Relaxed surfaces of Ir5Os2Al8 (Cmmm)

Miller indices refer to the conventional cell with roughly a = 44.2 Å, b = 4.3 Å, c = 4.3 Å. A slab's termination, or an adsorbate's site, needn't be the most stable one. Unless it was free, the lattice is the bulk crystal's, which may come from another functional.

A (100) slab (16 Al, 10 Ir and 4 Os atoms), relaxed in r2SCAN:
30
Lattice="4.2745 0 0 0 4.276 0 0 0 34.9345" pbc="T T F"
Al 0 0 7.21
Al 2.137 2.138 7.21
Ir 2.137 0 8.533
Os 0 2.138 8.46
Al 0 0 10.065
Al 2.137 2.138 10.065
Ir 2.137 0 11.526
Ir 0 2.138 11.5
Al 0 0 13.061
Al 2.137 2.138 13.061
Os 2.137 0 14.494
Ir 0 2.138 14.491
Al 0 0 15.96
Al 2.137 2.138 15.96
Ir 2.137 0 17.467
Ir 0 2.138 17.467
Al 0 0 18.974
Al 2.137 2.138 18.974
Os 2.137 0 20.44
Ir 0 2.138 20.443
Al 0 0 21.873
Al 2.137 2.138 21.873
Ir 2.137 0 23.409
Ir 0 2.138 23.435
Al 0 0 24.87
Al 2.137 2.138 24.87
Ir 2.137 0 26.402
Os 0 2.138 26.474
Al 0 0 27.725
Al 2.137 2.138 27.725

A (100) slab with CO added as an adsorbate (32 Al, 1 C, 20 Ir, 1 O and 8 Os atoms), relaxed in r2SCAN with the first 32 atoms held:
62
Lattice="4.2745 4.276 0 -4.2745 4.276 0 0 0 34.9345" pbc="T T F"
Al 0 0 5.96
Al -2.137 2.138 5.96
Al 2.137 2.138 5.96
Al 0 4.276 5.96
Os 0 2.138 7.21
Os 0 6.414 7.21
Ir -2.137 4.276 7.283
Ir 2.137 4.276 7.283
Al 0 0 8.815
Al -2.137 2.138 8.815
Al 2.137 2.138 8.815
Al 0 4.276 8.815
Ir 0 2.138 10.25
Ir 0 6.414 10.25
Ir -2.137 4.276 10.276
Ir 2.137 4.276 10.276
Al 0 0 11.811
Al -2.137 2.138 11.811
Al 2.137 2.138 11.811
Al 0 4.276 11.811
Ir 0 2.138 13.241
Os -2.137 4.276 13.244
Os 2.137 4.276 13.244
Ir 0 6.414 13.241
Al 0 0 14.71
Al -2.137 2.138 14.71
Al 2.137 2.138 14.71
Al 0 4.276 14.71
Ir 0 2.138 16.217
Ir -2.137 4.276 16.217
Ir 2.137 4.276 16.217
Ir 0 6.414 16.217
Al -2.139 2.139 17.734
Al 2.138 2.137 17.734
Al -4.274 4.275 17.734
Al -0.001 4.276 17.734
Ir 0 2.138 19.165
Os -2.137 4.276 19.192
Os 2.137 4.276 19.179
Ir -0.001 6.413 19.194
Al -0.003 0.012 20.646
Al -2.126 2.135 20.646
Al 2.123 2.143 20.647
Al 0.005 4.262 20.647
Ir -0.001 2.138 22.124
Ir 2.14 4.28 22.145
Ir -2.138 4.276 22.172
Ir -0.003 6.412 22.187
Al -0.004 4.291 23.669
Al -2.123 6.411 23.669
Al 2.097 6.434 23.68
Al 0.02 8.513 23.68
Os -0.018 2.12 25.025
Ir 2.147 4.286 25.111
Ir -2.114 4.3 25.235
Os -0.012 6.403 25.346
Al -0.005 0.043 26.593
Al -2.095 2.135 26.593
Al 2.01 2.221 26.572
Al 0.082 4.15 26.572
C -0.264 1.875 27.283
O 0.716 2.855 27.841

A (100) slab with CO added as an adsorbate (32 Al, 1 C, 20 Ir, 1 O and 8 Os atoms), relaxed in r2SCAN with the first 32 atoms held:
62
Lattice="4.2745 4.276 0 -4.2745 4.276 0 0 0 34.9345" pbc="T T F"
Al 0 0 5.96
Al -2.137 2.138 5.96
Al 2.137 2.138 5.96
Al 0 4.276 5.96
Os 0 2.138 7.21
Os 0 6.414 7.21
Ir -2.137 4.276 7.283
Ir 2.137 4.276 7.283
Al 0 0 8.815
Al -2.137 2.138 8.815
Al 2.137 2.138 8.815
Al 0 4.276 8.815
Ir 0 2.138 10.25
Ir 0 6.414 10.25
Ir -2.137 4.276 10.276
Ir 2.137 4.276 10.276
Al 0 0 11.811
Al -2.137 2.138 11.811
Al 2.137 2.138 11.811
Al 0 4.276 11.811
Ir 0 2.138 13.241
Os -2.137 4.276 13.244
Os 2.137 4.276 13.244
Ir 0 6.414 13.241
Al 0 0 14.71
Al -2.137 2.138 14.71
Al 2.137 2.138 14.71
Al 0 4.276 14.71
Ir 0 2.138 16.217
Ir -2.137 4.276 16.217
Ir 2.137 4.276 16.217
Ir 0 6.414 16.217
Al 2.137 2.14 17.732
Al 0.002 4.276 17.732
Al 4.272 4.277 17.732
Al 2.138 6.411 17.732
Ir 0 2.138 19.188
Os -2.138 4.276 19.169
Os 2.136 4.275 19.196
Ir 0 6.414 19.175
Al -2.14 2.154 20.643
Al -4.259 4.274 20.643
Al -0.019 4.282 20.644
Al -2.132 6.395 20.644
Ir -2.138 4.276 22.136
Ir 0.002 6.417 22.141
Ir 0 2.139 22.171
Ir 2.134 4.273 22.164
Al 2.135 2.153 23.667
Al 0.015 4.274 23.667
Al 4.235 4.298 23.673
Al 2.159 6.375 23.673
Ir -2.162 4.252 25.015
Os 0.007 6.421 25.11
Os 0.032 2.171 25.239
Ir 2.137 4.276 25.292
Al -2.145 2.199 26.579
Al -4.216 4.269 26.578
Al -0.128 4.36 26.565
Al -2.053 6.286 26.565
C -2.416 4 27.353
O -1.447 4.966 27.846
